Relaxed structures from a DFT study of the intrinsic stacking fault on (111) in a random zinc-blende In0.5Al0.5P alloy

They can include metastable forms and reference structures, such as a clean host or a free molecule. Learned potentials proposed many of the starting structures, and made any amorphous part.

The alloy (36 Al, 36 In and 72 P atoms), relaxed in r2SCAN:
144
Lattice="12.0586 -6.9621 0 0 13.9241 0 -2.0098 1.1603 19.7142" pbc="T T T"
Al 10.02 -1.152 0.381
Al 6.055 -1.124 0.427
Al 7.989 2.286 0.39
In 0.009 2.39 0.392
Al 2.105 5.778 0.429
Al 6.004 5.759 0.437
In 9.941 5.781 0.404
In -0.032 9.252 0.397
In 7.979 9.301 0.385
In 2.08 -1.133 0.488
Al 4.117 2.33 0.476
In 4.061 9.239 0.469
P 5.906 -1.286 2.835
P 10.024 -1.15 2.759
P 7.942 2.357 2.771
P 2.204 5.875 2.815
P 4.169 2.204 2.869
P -0.003 2.364 2.904
P 6.033 5.781 2.867
P 9.902 5.921 2.949
P 7.86 9.222 2.943
P 0.125 9.422 2.928
P 2.127 -1.198 3.029
P 4.04 9.262 3.029
Al 6.036 3.478 3.635
In 0.054 6.983 3.635
In 9.955 -3.494 3.749
Al 4.074 -0.038 3.747
In 7.948 -0.019 3.686
In 2.115 3.481 3.686
In 10.007 3.504 3.696
Al 4.119 6.972 3.686
Al 7.935 6.981 3.734
Al 2.096 10.462 3.742
In 0.011 0.006 3.776
Al 5.981 10.429 3.756
P 6.071 3.334 6.023
P 4.192 6.985 6.061
P 8.014 7.089 6.133
P 2.129 10.537 6.11
P 6.023 -3.458 6.171
P 7.895 -0.103 6.237
P 4.03 -0.018 6.172
P 2.026 3.357 6.215
P 10.054 3.465 6.206
P 0.013 6.947 6.165
P 9.909 -3.524 6.29
P 0.001 0.181 6.305
Al 4.063 -2.309 6.942
Al 5.99 1.138 6.949
Al 6.046 8.189 6.948
Al 7.982 -2.352 7.007
Al 2.074 1.138 7.013
In 4.083 4.608 6.976
In 8.005 4.682 7.007
In 2.105 8.139 6.959
Al 9.998 8.131 6.99
In 0.031 11.671 7.014
In 9.98 1.094 7.079
In -0.018 4.593 7.064
P 6.022 1.316 9.338
P 5.927 8.163 9.349
P 4.012 11.471 9.326
P 8.163 -2.28 9.374
P 2.153 1.215 9.401
P 10.033 7.988 9.355
P 3.931 4.601 9.515
P 2.105 8.067 9.501
P -0.116 11.655 9.536
P 9.922 1.097 9.629
P 8.102 4.598 9.555
P 0.012 4.783 9.599
In 6.035 -1.125 10.149
Al 4.067 2.351 10.232
Al 4.016 9.261 10.237
In 2.031 -1.17 10.298
Al 10.044 -1.168 10.316
In -0.003 2.311 10.259
Al 7.985 2.331 10.269
Al 2.044 5.825 10.285
In 6.002 5.808 10.35
Al 10.007 5.811 10.306
In 0.003 9.259 10.328
In 8.035 9.264 10.271
P 4.145 2.37 12.616
P 7.91 2.387 12.641
P 2.157 5.874 12.644
P 3.93 9.235 12.646
P 10.049 -1.3 12.692
P 6.001 -1.212 12.669
P 9.996 5.962 12.701
P -0.099 2.254 12.807
P 8.112 9.193 12.831
P 1.9 12.706 12.847
P 6.023 5.833 12.905
P 0.076 9.369 12.852
In 2.031 3.483 13.464
In 9.984 3.558 13.533
In 0.042 6.94 13.545
Al 4.035 7.011 13.541
Al -0.05 13.916 13.528
Al 10.026 -3.52 13.576
In 4.007 0.017 13.575
In 8.02 0.003 13.551
Al 6.022 3.508 13.558
Al 8.012 6.95 13.608
Al 2.058 10.425 13.586
In 6.003 10.373 13.603
P -0.007 0.02 15.883
P 4.015 7.087 15.934
P 9.926 -3.377 15.959
P 6.103 3.359 15.96
P 2.051 3.491 15.983
P 7.865 6.879 15.998
P 2.18 10.39 15.982
P 4.167 -0.079 16.105
P 7.935 -0.061 16.096
P 9.906 3.545 16.072
P 0.129 7.066 16.073
P 6.029 10.415 16.161
Al 7.978 -2.311 16.837
Al 7.941 4.62 16.824
In 4.091 4.69 16.847
Al 5.968 8.116 16.809
In 9.963 8.119 16.776
Al 2.093 8.153 16.847
In 0.047 11.576 16.759
Al 4.068 -2.334 16.857
In 2.067 1.131 16.857
Al 6.046 1.137 16.904
In 10.027 1.145 16.905
In 0.011 4.669 16.886
P 3.975 -2.157 19.228
P 8.012 -2.202 19.218
P 7.887 4.546 19.218
P 5.848 8.071 19.197
P 6.031 1.172 19.326
P 2.048 8.005 19.258
P 10.034 8.114 19.31
P 0.02 11.596 19.284
P 2.148 1.259 19.398
P 4.042 4.647 19.413
P 0.178 4.672 19.432
P -1.97 7.949 19.447

The alloy (36 Al, 36 In and 72 P atoms), relaxed in r2SCAN:
144
Lattice="12.0586 -6.9621 0 0 13.9241 0 0 -2.3207 19.7126" pbc="T T T"
Al 8.052 -4.609 0.382
Al 12.024 -4.62 0.417
Al 6.138 -1.164 0.422
Al 9.97 -1.205 0.389
In 2.035 -1.098 0.406
Al 8.018 2.26 0.449
In 11.948 2.335 0.428
In 2.039 5.756 0.412
In 9.964 5.815 0.418
In 4.113 9.298 0.442
Al 4.092 2.282 0.457
In 6.056 5.797 0.459
P 7.909 -4.768 2.801
P 12.033 -4.616 2.788
P 6.182 -1.287 2.828
P 9.929 -1.128 2.771
P 4.201 2.384 2.837
P 2.011 -1.123 2.915
P 8.048 2.285 2.877
P 2.159 5.938 2.939
P 11.913 2.456 2.97
P 9.858 5.74 2.968
P 6.043 5.791 3.02
P 4.147 9.238 2.992
Al 8.034 -0.012 3.642
In 11.966 -6.974 3.748
Al 6.085 -3.521 3.726
In 9.939 -3.5 3.687
In 4.135 -0.015 3.686
In 12.016 0.02 3.661
In 2.067 3.506 3.665
Al 6.127 3.491 3.672
Al 9.94 3.497 3.754
Al 4.115 6.989 3.754
Al 7.98 6.957 3.754
In 2.037 10.442 3.774
P 8.072 -0.149 6.026
P 6.201 3.508 6.051
P 10.02 3.606 6.148
P 4.139 7.062 6.118
P 9.899 -3.584 6.237
P 6.037 -3.499 6.158
P 4.041 -0.128 6.215
P 2.025 3.466 6.188
P 0.003 6.942 6.18
P 8.029 6.991 6.17
P 11.92 -7.007 6.29
P 2.016 10.618 6.304
Al 7.994 -2.344 6.947
Al 8.051 4.712 6.946
Al 6.072 8.14 6.946
Al 9.992 -5.833 7.003
Al 4.086 -2.345 7.013
In 6.09 1.134 6.98
In 10.018 1.193 7.002
Al 12.013 4.648 6.986
In 4.12 4.663 6.965
In 2.032 8.184 7.014
In 11.985 -2.383 7.076
In 1.996 1.105 7.068
P 8.029 -2.16 9.335
P 7.931 4.687 9.345
P 6.018 7.996 9.33
P 10.171 -5.757 9.37
P 4.162 -2.263 9.4
P 12.046 4.508 9.35
P 5.938 1.124 9.52
P 4.115 4.588 9.508
P 1.892 8.171 9.537
P 11.932 -2.382 9.625
P 10.113 1.115 9.553
P 2.025 1.3 9.605
In 8.044 -4.6 10.141
Al 6.075 -1.129 10.234
Al 6.024 5.784 10.243
Al 12.054 -4.647 10.309
In 2.006 -1.172 10.266
Al 9.996 -1.153 10.269
Al 4.055 2.347 10.297
In 8.015 2.33 10.343
Al 12.018 2.332 10.303
In 2.012 5.777 10.337
In 10.044 5.783 10.257
In 4.035 9.279 10.299
P 6.154 -1.115 12.618
P 9.926 -1.108 12.642
P 8.007 -4.688 12.658
P 0 2.179 12.685
P 4.17 2.394 12.66
P 12.011 2.484 12.698
P 5.942 5.755 12.652
P 1.91 -1.229 12.815
P 10.121 5.707 12.812
P 3.904 9.234 12.848
P 8.039 2.348 12.898
P 2.09 5.882 12.863
In 4.041 0 13.472
Al 8.039 0.022 13.542
In 11.996 0.08 13.523
Al 12.026 -7.002 13.562
In 6.015 -3.468 13.582
In 10.027 -3.496 13.558
In 2.046 3.45 13.56
Al 6.059 3.529 13.55
Al 10.026 3.469 13.601
In 8.022 6.901 13.584
Al 4.071 6.959 13.585
Al 1.956 10.437 13.551
P 11.915 -6.854 15.938
P 8.123 -0.129 15.938
P 6.049 3.609 15.947
P 1.996 10.47 15.915
P 4.057 0.009 15.992
P 9.881 3.408 15.99
P 4.198 6.941 15.978
P 6.18 -3.566 16.115
P 9.938 -3.57 16.106
P 11.91 0.078 16.059
P 2.125 3.57 16.093
P 8.057 6.95 16.134
Al 9.941 1.149 16.81
In 6.118 1.193 16.831
Al 4.104 4.692 16.784
Al 8.006 4.671 16.806
In 11.96 4.664 16.791
In 2.047 8.091 16.78
Al 9.994 -5.812 16.896
In 4.088 -2.351 16.876
Al 8.063 -2.343 16.893
In 12.009 -2.321 16.877
In 1.992 1.154 16.888
Al 6.113 8.101 16.875
P 9.851 1.12 19.2
P 4.043 4.64 19.154
P 8 4.793 19.191
P 12.019 -9.164 19.331
P 10.052 -5.804 19.32
P 6.169 -5.709 19.268
P 8.058 -2.311 19.308
P 2.006 8.112 19.314
P 11.932 -2.419 19.408
P 4.198 -2.29 19.424
P 2.041 0.975 19.433
P 6.057 1.048 19.387

The alloy (36 Al, 36 In and 72 P atoms), relaxed in r2SCAN:
144
Lattice="12.0586 -6.9621 0 0 13.9241 0 2.0098 1.1603 19.7129" pbc="T T T"
In 6.122 -1.134 0.429
Al 10.043 -1.126 0.43
Al 8.145 2.324 0.427
Al 11.976 2.305 0.401
In 4.059 2.392 0.391
Al 9.993 5.731 0.429
Al 2.018 5.835 0.405
Al 6.1 5.784 0.395
In 4.028 9.21 0.403
In 8.062 9.249 0.415
In 11.966 -4.611 0.474
In 1.91 12.745 0.478
P 9.91 -1.285 2.837
P 8.189 2.197 2.83
P 11.939 2.381 2.781
P 2.014 5.837 2.78
P 6.207 5.876 2.787
P 4.032 2.36 2.904
P 10.038 5.769 2.864
P 4.162 9.409 2.928
P 11.871 -4.691 3.01
P 6.16 -1.205 2.984
P 8.056 9.262 2.989
P 1.869 12.892 3.008
Al 10.034 3.479 3.648
Al 8.086 -0.035 3.74
In 11.963 -0.009 3.666
In 1.937 3.48 3.749
In 6.146 3.483 3.673
In 4.093 6.988 3.676
Al 8.124 6.973 3.661
In 1.974 10.457 3.685
Al 6.128 10.463 3.73
Al 9.977 -3.489 3.769
In 4.058 0.005 3.776
Al 11.94 6.976 3.753
P 10.078 3.335 6.031
P 8.205 6.988 6.043
P 12.025 7.088 6.147
P 6.151 10.541 6.1
P 10.031 -3.453 6.18
P 11.91 -0.102 6.223
P 8.043 -0.015 6.168
P 6.053 3.359 6.206
P 4.041 6.946 6.195
P 2.018 10.419 6.198
P 4.03 0.183 6.305
P 1.876 3.441 6.291
Al 8.075 -2.302 6.949
Al 10.005 1.136 6.948
Al 10.054 8.19 6.946
Al 12 -2.349 6.998
Al 6.097 1.144 7.019
Al 1.963 1.17 6.983
In 8.097 4.617 6.982
In 12.026 4.675 6.999
In 6.133 8.148 6.967
In 4.051 11.671 7.006
In 4.011 4.584 7.073
In 1.936 8.052 7.077
P 8.022 -2.45 9.334
P 1.998 1.027 9.347
P 10.036 1.314 9.338
P 9.933 8.165 9.346
P 12.179 -2.278 9.366
P 6.173 1.217 9.409
P 7.945 4.602 9.521
P 12.117 4.596 9.547
P 6.124 8.067 9.509
P 3.905 11.655 9.529
P 4.037 4.777 9.608
P 1.88 8.054 9.625
In 10.052 -1.127 10.15
In 12.05 -4.663 10.249
Al 8.086 2.352 10.244
Al 8.029 9.265 10.248
In 6.044 -1.166 10.31
In 4.018 2.306 10.273
Al 12.003 2.329 10.26
Al 2.006 5.789 10.309
Al 6.064 5.826 10.302
In 10.02 5.81 10.342
In 4.018 9.26 10.32
Al 1.966 12.771 10.29
P 8.17 2.375 12.632
P 11.934 2.383 12.629
P 10.026 -1.217 12.671
P 2.02 5.654 12.683
P 6.18 5.878 12.666
P 7.946 9.241 12.659
P 1.959 12.921 12.681
P 12.134 -4.74 12.805
P 3.932 2.248 12.825
P 4.094 9.375 12.842
P 5.922 -1.214 12.863
P 10.041 5.837 12.895
Al 3.959 -0.019 13.539
In 12.053 -0.002 13.534
In 6.057 3.489 13.498
In 4.057 6.952 13.545
In 1.943 10.523 13.52
In 10.036 -3.56 13.598
In 8.037 0.016 13.586
Al 1.982 3.429 13.558
Al 10.059 3.516 13.551
Al 12.035 6.943 13.586
Al 8.063 7.02 13.557
Al 6.068 10.428 13.6
P 3.978 -0.003 15.897
P 10.16 3.373 15.95
P 1.862 3.566 15.934
P 6.069 3.503 16.026
P 11.89 6.865 15.971
P 8.055 7.101 15.956
P 6.179 10.391 16
P 8.202 -0.083 16.121
P 11.974 -0.068 16.074
P 4.133 7.086 16.073
P 1.861 10.508 16.054
P 10.068 -3.53 16.153
Al 8.106 -2.363 16.829
Al 12 -2.308 16.834
In 6.066 1.106 16.817
In 1.893 1.155 16.792
In 3.977 4.679 16.841
In 8.153 4.693 16.833
Al 10.035 8.103 16.838
In 4.035 11.561 16.815
Al 10.104 1.151 16.865
Al 11.99 4.637 16.856
In 1.97 8.128 16.927
Al 6.111 8.143 16.854
P 8.038 -2.328 19.187
P 12.027 -2.156 19.214
P 10.068 7.993 19.247
P 6.001 1.146 19.342
P 10.197 1.268 19.261
P 12.06 4.642 19.281
P 6.077 7.951 19.264
P 13.884 8.083 19.331
P 8.233 4.685 19.391
P 3.972 4.757 19.371
P 3.894 11.5 19.359
P 2.007 8.127 19.482

The alloy (36 Al, 36 In and 72 P atoms), relaxed in r2SCAN:
144
Lattice="12.0586 -6.9621 0 0 13.9241 0 0 -2.3207 19.7114" pbc="T T T"
In 9.987 -5.783 0.367
In 4.136 -2.313 0.417
Al 8.055 -2.254 0.371
Al 11.999 -2.284 0.412
In 2.038 1.229 0.438
Al 6.108 1.213 0.438
Al 9.942 1.17 0.428
Al 8.019 4.596 0.432
In 11.967 4.573 0.377
Al 4.067 4.666 0.43
In 2.037 8.048 0.414
In 6.089 8.082 0.42
P 11.999 -2.365 2.77
P 7.892 -2.227 2.787
P 9.909 1.249 2.835
P 6.153 1.273 2.838
P 4.198 4.728 2.835
P 9.879 -5.87 2.906
P 4.162 -2.417 2.94
P 11.938 4.501 2.918
P 8.064 4.691 2.851
P 2.165 8.015 2.948
P 1.998 1.116 2.952
P 6.084 8.139 2.992
Al 8.019 0.018 3.636
In 12.009 0.01 3.636
Al 6.128 3.532 3.626
In 9.924 -3.473 3.719
In 4.122 -0.012 3.717
In 2.07 3.543 3.668
Al 9.956 3.486 3.71
Al 4.136 6.96 3.712
In 11.967 -7.028 3.766
Al 6.083 -3.501 3.755
Al 7.997 6.925 3.75
In 2.038 10.414 3.764
P 8.063 -0.155 6.028
P 6.194 3.519 6.024
P 10.026 3.602 6.12
P 4.148 7.051 6.091
P 6.038 -3.505 6.186
P 4.033 -0.119 6.245
P 12.056 -0.005 6.164
P 2.022 3.506 6.198
P 8.035 6.96 6.171
P 11.922 -7.018 6.308
P 9.893 -3.579 6.267
P 2.017 10.623 6.297
Al 8.054 4.691 6.941
Al 6.079 8.123 6.936
Al 9.99 -5.843 7.001
Al 4.084 -2.343 7.024
Al 7.988 -2.342 6.97
In 6.088 1.147 6.974
In 10.009 1.195 6.994
Al 12.011 4.638 6.99
In 4.128 4.67 6.98
In 2.042 8.181 6.989
In 11.976 -2.358 7.087
In 1.987 1.131 7.061
P 7.936 4.673 9.343
P 6.022 7.984 9.322
P 10.167 -5.763 9.37
P 4.158 -2.268 9.411
P 8.023 -2.165 9.357
P 12.046 4.501 9.352
P 5.937 1.123 9.517
P 10.113 1.111 9.545
P 4.12 4.587 9.517
P 1.898 8.169 9.515
P 11.929 -2.378 9.634
P 2.019 1.306 9.6
In 8.041 -4.611 10.153
Al 6.068 -1.127 10.244
Al 6.033 5.779 10.244
Al 12.048 -4.648 10.31
In 2.003 -1.167 10.263
Al 9.991 -1.15 10.276
Al 4.051 2.343 10.295
In 8.015 2.322 10.345
Al 12.023 2.322 10.292
In 2.013 5.782 10.329
In 10.045 5.777 10.259
In 4.041 9.268 10.293
P 6.145 -1.108 12.632
P 9.921 -1.096 12.648
P 12.056 -4.778 12.686
P 8.01 -4.701 12.673
P 4.161 2.398 12.657
P 12.017 2.478 12.683
P 5.948 5.755 12.653
P 1.912 -1.223 12.814
P 10.129 5.704 12.816
P 3.913 9.225 12.842
P 8.037 2.348 12.896
P 2.088 5.897 12.853
In 4.034 0.011 13.491
In 11.993 0.083 13.533
In 2.04 3.47 13.547
Al 6.053 3.527 13.539
Al 1.964 10.434 13.525
Al 12.03 -6.998 13.57
In 6.019 -3.469 13.582
In 10.026 -3.484 13.553
Al 8.031 0.027 13.556
Al 10.033 3.458 13.588
Al 4.075 6.95 13.588
In 8.03 6.882 13.606
P 6.038 3.599 15.931
P 2.008 10.458 15.881
P 11.925 -6.851 15.952
P 8.109 -0.122 15.956
P 4.039 0.03 16.016
P 9.897 3.378 15.973
P 4.199 6.916 15.985
P 6.179 -3.578 16.116
P 9.935 -3.553 16.097
P 11.911 0.08 16.071
P 2.107 3.611 16.076
P 8.072 6.902 16.164
In 11.975 4.645 16.75
In 4.082 -2.348 16.841
Al 9.942 1.136 16.831
Al 8.014 4.6 16.8
Al 4.103 4.669 16.804
In 2.057 8.091 16.768
Al 6.122 8.075 16.844
Al 9.991 -5.792 16.868
Al 8.054 -2.341 16.89
In 11.995 -2.307 16.908
In 1.982 1.217 16.887
In 6.106 1.207 16.854
P 6.202 -5.784 19.21
P 9.87 1.062 19.23
P 8.047 4.446 19.176
P 4.071 4.523 19.185
P 10.038 -5.672 19.263
P 8.019 -2.295 19.299
P 2.051 8.115 19.294
P 0.013 11.611 19.271
P 11.897 -2.332 19.449
P 4.167 -2.214 19.372
P 6.03 1.167 19.419
P 1.999 1.35 19.43

The alloy (36 Al, 36 In and 72 P atoms), relaxed in r2SCAN:
144
Lattice="12.0586 -6.9621 0 0 13.9241 0 2.0098 1.1603 19.7122" pbc="T T T"
In 4.132 -2.303 0.437
Al 8.097 -2.261 0.399
Al 11.978 -2.297 0.438
Al 6.113 1.175 0.403
Al 9.938 1.158 0.42
Al 4.029 4.633 0.384
Al 8.034 4.599 0.419
In 11.961 4.611 0.418
In 1.995 8.044 0.372
In 6.105 8.088 0.387
In 10.021 8.16 0.417
In 2.02 1.217 0.454
P 11.89 -2.403 2.813
P 8.089 -2.292 2.843
P 6.168 1.076 2.783
P 9.891 1.261 2.822
P 4.013 4.614 2.76
P 8.163 4.759 2.82
P 1.98 8.081 2.893
P 6.216 8.189 2.945
P 1.897 1.028 2.971
P 11.921 4.717 2.977
P 10.056 8.171 2.981
P 4.178 11.502 2.965
In 6.106 3.469 3.636
Al 9.994 -3.482 3.725
In 4.083 -0.009 3.746
Al 8.061 -0.022 3.695
In 11.927 -0.019 3.701
In 1.942 3.454 3.718
Al 10.004 3.498 3.679
In 4.096 6.975 3.7
Al 8.132 6.99 3.692
In 1.984 10.46 3.704
Al 6.168 10.459 3.692
Al 11.973 6.976 3.767
P 8.029 -0.026 6.141
P 10.061 3.326 6.061
P 8.208 6.981 6.074
P 6.172 10.539 6.076
P 10.04 -3.463 6.152
P 6.029 3.354 6.18
P 4.041 6.961 6.22
P 12.043 7.091 6.164
P 2.022 10.44 6.22
P 11.894 -0.102 6.255
P 4.038 0.187 6.281
P 1.879 3.446 6.27
Al 8.088 -2.309 6.932
Al 10.063 8.188 6.948
Al 12.001 -2.357 6.992
Al 6.096 1.143 7.004
Al 9.982 1.126 6.958
Al 1.977 1.177 6.978
In 8.07 4.606 6.988
In 12.016 4.676 7.013
In 6.139 8.157 6.981
In 4.074 11.675 6.996
In 4.005 4.592 7.073
In 1.927 8.067 7.083
P 8.033 -2.454 9.318
P 2.008 1.029 9.344
P 10.029 1.31 9.349
P 9.943 8.167 9.349
P 12.183 -2.285 9.361
P 6.175 1.22 9.396
P 7.937 4.6 9.527
P 6.126 8.076 9.521
P 3.916 11.658 9.519
P 12.119 4.596 9.558
P 4.035 4.781 9.606
P 1.879 8.063 9.632
In 10.056 -1.134 10.148
Al 8.08 2.35 10.249
In 12.06 -4.666 10.256
In 6.057 -1.167 10.293
In 4.023 2.311 10.268
Al 11.998 2.329 10.272
Al 2.002 5.794 10.305
Al 6.059 5.831 10.302
In 10.017 5.808 10.342
In 4.019 9.268 10.332
Al 8.038 9.267 10.25
Al 1.976 12.771 10.285
P 8.155 2.37 12.636
P 11.928 2.382 12.645
P 10.017 -1.226 12.667
P 2.01 5.661 12.679
P 6.171 5.88 12.664
P 7.953 9.236 12.661
P 1.967 12.919 12.678
P 12.136 -4.744 12.812
P 5.925 -1.219 12.842
P 3.926 2.254 12.816
P 10.041 5.828 12.896
P 4.097 9.379 12.857
Al 3.973 -0.014 13.521
In 12.036 -0.01 13.538
In 6.045 3.493 13.496
In 1.943 10.525 13.533
In 10.038 -3.563 13.608
In 8.03 0.009 13.583
Al 1.981 3.441 13.556
Al 10.042 3.507 13.559
Al 12.04 6.934 13.583
In 4.048 6.95 13.55
Al 8.063 7.01 13.552
Al 6.082 10.433 13.6
P 4.013 0.014 15.874
P 1.868 3.589 15.932
P 8.054 7.085 15.948
P 10.124 3.36 15.962
P 6.048 3.518 16.022
P 11.906 6.855 15.967
P 6.208 10.406 16.004
P 8.184 -0.091 16.116
P 11.942 -0.079 16.078
P 4.12 7.089 16.08
P 1.867 10.519 16.073
P 10.077 -3.536 16.166
In 1.921 1.166 16.734
In 6.081 1.136 16.835
Al 11.962 4.615 16.837
Al 10.039 8.087 16.809
Al 6.112 8.154 16.815
In 4.06 11.582 16.785
Al 8.134 -2.355 16.861
Al 12.001 -2.315 16.856
Al 10.07 1.133 16.879
In 3.974 4.69 16.878
In 8.121 4.687 16.864
In 1.939 8.123 16.894
P 8.221 -2.28 19.231
P 12.054 -2.202 19.249
P 2.017 1.174 19.249
P 11.898 4.54 19.239
P 10.092 7.94 19.188
P 6.072 8.003 19.197
P 10.039 1.165 19.284
P 4.047 11.613 19.314
P 13.884 1.122 19.431
P 6.157 1.266 19.364
P 8.044 4.637 19.432
P 3.972 4.81 19.418

The alloy (36 Al, 36 In and 72 P atoms), relaxed in r2SCAN:
144
Lattice="12.0586 -6.9621 0 0 13.9241 0 -2.0098 1.1603 19.715" pbc="T T T"
Al 8.049 -2.28 0.348
Al 12.01 -2.292 0.421
Al 9.953 1.141 0.367
In 2.069 1.214 0.444
Al 6.057 1.198 0.432
Al 7.988 4.599 0.422
In 12.013 4.578 0.387
Al 4.051 4.666 0.428
In 2.041 8.069 0.437
In 6.079 8.087 0.404
In 9.994 8.133 0.366
In 4.122 -2.293 0.49
P 7.883 -2.389 2.746
P 9.99 1.142 2.735
P 5.891 1.249 2.83
P -0.025 4.593 2.786
P 7.92 4.728 2.83
P 4.136 4.768 2.833
P 9.926 7.999 2.905
P 0.14 11.498 2.929
P 4.08 -2.302 3.044
P 2.141 1.072 2.962
P 2.197 8.185 2.984
P 6.052 8.165 2.97
Al 6.013 3.509 3.629
In 0.029 6.99 3.643
In 9.958 -3.517 3.711
In 7.938 -0.019 3.68
In 2.082 3.494 3.686
In 10.004 3.492 3.66
Al 4.123 6.994 3.707
Al 7.967 6.962 3.726
Al 6.024 10.432 3.745
Al 2.115 10.451 3.733
Al 4.069 -0.012 3.777
In 0.015 13.897 3.761
P 6.053 3.334 6.024
P 4.192 6.991 6.085
P 8.03 7.077 6.132
P 2.132 10.544 6.109
P 6.042 -3.47 6.169
P 7.887 -0.107 6.237
P 4.024 -0.015 6.2
P 2.009 3.375 6.22
P 10.048 3.468 6.18
P -0.002 6.97 6.177
P 9.913 -3.527 6.263
P 0.003 0.181 6.295
Al 4.075 -2.315 6.937
Al 6.061 8.18 6.949
Al 7.992 -2.357 7
Al 5.986 1.141 6.957
Al 2.067 1.15 7.014
In 4.071 4.612 6.989
In 7.999 4.672 7.004
In 2.101 8.149 6.971
Al 10.006 8.131 6.982
In 0.026 11.669 7.003
In 9.962 1.108 7.082
In -0.033 4.61 7.065
P 6.02 1.317 9.348
P 10.037 7.993 9.347
P 5.932 8.162 9.35
P 4.017 11.467 9.322
P 8.167 -2.282 9.367
P 2.148 1.222 9.403
P 3.926 4.601 9.527
P 2.103 8.072 9.512
P -0.115 11.656 9.524
P 9.917 1.103 9.631
P 8.1 4.595 9.551
P 0.008 4.788 9.601
In 6.039 -1.129 10.147
Al 4.063 2.351 10.245
Al 4.021 9.261 10.24
In 2.033 -1.169 10.284
Al 10.039 -1.164 10.314
In -0.005 2.317 10.264
Al 7.982 2.332 10.28
Al 2.04 5.828 10.292
In 6.004 5.807 10.349
Al 10.009 5.812 10.289
In -0.001 9.266 10.331
In 8.038 9.263 10.269
P 4.142 2.369 12.633
P 3.94 9.233 12.65
P 10.046 -1.299 12.69
P 6.009 -1.225 12.667
P 7.913 2.382 12.653
P 2.155 5.877 12.653
P 10.003 5.958 12.681
P -0.096 2.256 12.813
P 8.119 9.184 12.826
P 1.905 12.704 12.834
P 6.028 5.827 12.902
P 0.075 9.376 12.855
In 2.027 3.49 13.484
In 9.983 3.566 13.542
In 0.034 6.946 13.543
Al 4.043 7.007 13.543
Al -0.048 13.911 13.514
Al 10.023 -3.519 13.571
In 4.014 0.005 13.57
In 8.017 -0.005 13.562
Al 6.026 3.507 13.566
Al 8.024 6.938 13.596
Al 2.065 10.428 13.579
In 6.018 10.364 13.613
P -0.012 0.009 15.866
P 4.026 7.081 15.936
P 9.913 -3.37 15.952
P 6.102 3.364 15.971
P 2.026 3.507 16.009
P 7.888 6.863 15.982
P 2.19 10.393 15.975
P 4.171 -0.1 16.102
P 7.923 -0.066 16.108
P 9.902 3.564 16.082
P 0.104 7.082 16.069
P 6.055 10.392 16.174
Al 4.096 -2.363 16.849
In 2.066 1.119 16.807
Al 2.088 8.15 16.807
Al 6.003 8.086 16.802
In 9.969 8.129 16.758
In 0.056 11.571 16.761
Al 7.984 -2.31 16.87
Al 6.033 1.14 16.896
In 10.001 1.168 16.899
Al 7.936 4.625 16.855
In -0.029 4.691 16.89
In 4.089 4.684 16.854
P 4.157 -2.293 19.218
P 6.034 7.931 19.176
P 2.047 8.005 19.19
P 10.076 -5.791 19.28
P 8.037 -2.198 19.265
P 2.148 1.242 19.328
P 5.985 1.176 19.308
P 7.871 4.556 19.263
P 0.068 11.599 19.283
P 9.915 1.135 19.436
P 4.001 4.637 19.418
P -0.012 4.813 19.433
